Relaxed structures: R-3m Bi2Te2S(0001) on Pnma GeS(001)

5 cells of Bi2Te2S(0001) on 2 of GeS(001), with [10-10] along [010]; the film is strained by −1.2% and −2.3% in the plane and +1.8% along its normal. The learned potential PET-MAD placed the film on the substrate, for up to three pairs of terminations. DFT then relaxed up to 6 Å on each side of the interface, with the rest of the substrate held and the rest of the film rigid, and the same atoms of each slab alone.

The interface (30 Bi, 40 Ge, 55 S and 30 Te atoms), relaxed in r2SCAN+rVV10:
155
Lattice="-7.2042 0 0 -3.6021 -10.5188 0 0 0 67.2" pbc="T T F"
Ge -8.098 -10.05 7.143
Ge -4.496 -10.05 7.143
S -9.899 -9.042 8.413
S -6.296 -9.042 8.413
S -4.5 -1.595 8.427
S -0.897 -1.595 8.427
Ge -6.305 -6.6 8.901
Ge -2.703 -6.6 8.901
Ge -6.301 -1.268 10.022
Ge -2.699 -1.268 10.022
S -8.106 -6.887 10.479
S -4.504 -6.887 10.479
S -6.302 -3.631 10.605
S -2.7 -3.631 10.605
Ge -8.098 -9.257 11.209
Ge -4.496 -9.257 11.209
Ge -8.101 -3.939 12.197
Ge -4.499 -3.939 12.197
S -9.898 -8.911 12.796
S -6.296 -8.911 12.796
S -4.503 -1.595 12.904
S -0.9 -1.595 12.904
Ge -6.304 -6.559 13.453
Ge -2.702 -6.559 13.453
Ge -6.304 -1.299 14.499
Ge -2.702 -1.299 14.499
S -8.105 -6.854 15.048
S -4.503 -6.854 15.048
S -6.304 -3.664 15.109
S -2.702 -3.664 15.109
Ge -8.105 -9.219 15.658
Ge -4.503 -9.219 15.658
Ge -8.105 -3.96 16.704
Ge -4.503 -3.96 16.704
S -9.906 -8.924 17.253
S -6.304 -8.924 17.253
S -4.503 -1.595 17.314
S -0.9 -1.595 17.314
Ge -6.304 -6.559 17.862
Ge -2.702 -6.559 17.862
Ge -6.304 -1.299 18.909
Ge -2.702 -1.299 18.909
S -8.105 -6.854 19.457
S -4.503 -6.854 19.457
S -6.304 -3.664 19.518
S -2.702 -3.664 19.518
Ge -8.105 -9.219 20.067
Ge -4.503 -9.219 20.067
Ge -8.105 -3.96 21.113
Ge -4.503 -3.96 21.113
S -9.906 -8.924 21.662
S -6.304 -8.924 21.662
S -4.503 -1.595 21.723
S -0.9 -1.595 21.723
Ge -6.304 -6.559 22.272
Ge -2.702 -6.559 22.272
Ge -6.304 -1.299 23.318
Ge -2.702 -1.299 23.318
S -8.106 -6.856 23.868
S -4.503 -6.856 23.869
S -2.707 -3.653 23.978
S -6.311 -3.648 23.953
Ge -8.104 -9.201 24.57
Ge -4.51 -9.201 24.57
Ge -8.104 -3.999 25.543
Ge -4.517 -3.997 25.544
S -9.91 -8.913 26.174
S -6.308 -8.892 26.17
S -4.525 -1.593 26.229
S -0.897 -1.595 26.236
Ge -2.708 -6.558 26.731
Ge -6.311 -6.528 26.732
Ge -2.714 -1.377 27.817
Ge -6.311 -1.326 27.824
S -2.722 -3.807 28.079
S -8.103 -6.868 28.345
S -4.518 -6.873 28.344
S -6.31 -3.785 28.322
Ge -4.446 -4.757 29.5
Ge -8.189 -4.743 29.491
Te -6.331 -9.471 32.103
Te -2.749 -7.357 32.101
Te -6.353 -1.081 32.1
Te -6.358 -5.303 32.2
Te -2.745 -3.137 32.158
Bi -8.749 -9.474 33.891
Bi -1.55 -1.043 33.934
Bi -5.132 -7.404 33.958
Bi -8.781 -5.282 33.96
Bi -5.161 -3.143 33.959
S -3.948 -9.474 35.723
S -7.578 -7.389 35.701
S -3.99 -5.271 35.728
S -7.578 -3.159 35.722
S -3.973 -1.054 35.693
Bi -6.385 -9.475 37.478
Bi -2.783 -7.371 37.478
Bi -6.385 -5.267 37.478
Bi -2.783 -3.163 37.478
Bi -6.385 -1.06 37.478
Te -8.795 -9.477 39.29
Te -5.193 -7.373 39.29
Te -8.795 -5.269 39.29
Te -5.193 -3.165 39.29
Te -1.591 -1.062 39.29
Te -3.964 -9.472 42.523
Te -7.566 -7.368 42.523
Te -3.964 -5.264 42.523
Te -7.566 -3.16 42.523
Te -3.964 -1.056 42.523
Bi -6.374 -9.472 44.334
Bi -2.772 -7.368 44.334
Bi -6.374 -5.264 44.334
Bi -2.772 -3.161 44.334
Bi -6.374 -1.057 44.334
S -8.781 -9.474 46.096
S -5.178 -7.371 46.096
S -8.781 -5.267 46.096
S -5.178 -3.163 46.096
S -1.576 -1.059 46.096
Bi -3.983 -9.475 47.859
Bi -7.586 -7.371 47.859
Bi -3.983 -5.267 47.859
Bi -7.586 -3.163 47.859
Bi -3.984 -1.06 47.859
Te -6.394 -9.477 49.671
Te -2.792 -7.373 49.671
Te -6.394 -5.269 49.671
Te -2.792 -3.165 49.671
Te -6.394 -1.062 49.671
Te -8.766 -9.472 52.904
Te -5.164 -7.368 52.904
Te -8.767 -5.264 52.904
Te -5.164 -3.16 52.904
Te -1.562 -1.056 52.904
Bi -3.973 -9.472 54.714
Bi -7.575 -7.368 54.714
Bi -3.973 -5.264 54.714
Bi -7.575 -3.161 54.714
Bi -3.973 -1.057 54.714
S -6.388 -9.475 56.466
S -2.786 -7.371 56.466
S -6.388 -5.268 56.466
S -2.786 -3.164 56.466
S -6.388 -1.06 56.466
Bi -8.8 -9.47 58.239
Bi -5.198 -7.367 58.239
Bi -8.8 -5.263 58.239
Bi -5.198 -3.159 58.239
Bi -1.596 -1.055 58.239
Te -4.006 -9.473 60.048
Te -7.609 -7.37 60.048
Te -4.006 -5.266 60.048
Te -7.609 -3.162 60.048
Te -4.006 -1.058 60.048

The strained slab of R-3m Bi2Te2S(0001) alone (30 Bi, 15 S and 30 Te atoms), relaxed in r2SCAN+rVV10:
75
Lattice="-7.2042 0 0 -3.6021 -10.5188 0 0 0 40.96" pbc="T T F"
Te -6.361 -9.485 6.525
Te -2.759 -7.378 6.525
Te -6.362 -5.276 6.526
Te -2.759 -3.17 6.527
Te -6.362 -1.065 6.528
Bi -8.775 -9.48 8.334
Bi -5.173 -7.379 8.331
Bi -8.774 -5.276 8.333
Bi -5.175 -3.171 8.332
Bi -1.571 -1.066 8.335
S -3.984 -9.486 10.107
S -7.584 -7.38 10.108
S -3.983 -5.28 10.107
S -7.584 -3.174 10.105
S -3.984 -1.071 10.108
Bi -6.397 -9.486 11.866
Bi -2.795 -7.383 11.866
Bi -6.397 -5.279 11.866
Bi -2.795 -3.175 11.866
Bi -6.397 -1.071 11.866
Te -8.807 -9.489 13.677
Te -5.205 -7.385 13.677
Te -8.807 -5.281 13.677
Te -5.205 -3.177 13.677
Te -1.603 -1.073 13.677
Te -3.976 -9.483 16.91
Te -7.578 -7.38 16.91
Te -3.976 -5.276 16.91
Te -7.578 -3.172 16.91
Te -3.976 -1.068 16.91
Bi -6.386 -9.484 18.721
Bi -2.784 -7.38 18.721
Bi -6.386 -5.276 18.721
Bi -2.784 -3.173 18.721
Bi -6.386 -1.069 18.721
S -8.793 -9.486 20.483
S -5.19 -7.382 20.483
S -8.793 -5.279 20.483
S -5.19 -3.175 20.483
S -1.589 -1.071 20.483
Bi -3.995 -9.486 22.246
Bi -7.598 -7.383 22.246
Bi -3.996 -5.279 22.246
Bi -7.598 -3.175 22.246
Bi -3.995 -1.071 22.246
Te -6.406 -9.489 24.058
Te -2.804 -7.385 24.058
Te -6.406 -5.281 24.058
Te -2.804 -3.177 24.058
Te -6.406 -1.073 24.058
Te -8.778 -9.483 27.291
Te -5.176 -7.38 27.291
Te -8.778 -5.276 27.291
Te -5.176 -3.172 27.291
Te -1.574 -1.068 27.291
Bi -3.985 -9.484 29.101
Bi -7.587 -7.38 29.101
Bi -3.985 -5.276 29.101
Bi -7.587 -3.173 29.101
Bi -3.985 -1.069 29.101
S -6.401 -9.487 30.853
S -2.798 -7.383 30.853
S -6.4 -5.279 30.853
S -2.798 -3.176 30.853
S -6.401 -1.072 30.853
Bi -8.812 -9.482 32.626
Bi -5.21 -7.378 32.626
Bi -8.812 -5.275 32.626
Bi -5.21 -3.171 32.626
Bi -1.608 -1.067 32.626
Te -4.019 -9.485 34.435
Te -7.621 -7.382 34.435
Te -4.019 -5.278 34.435
Te -7.621 -3.174 34.435
Te -4.019 -1.07 34.435
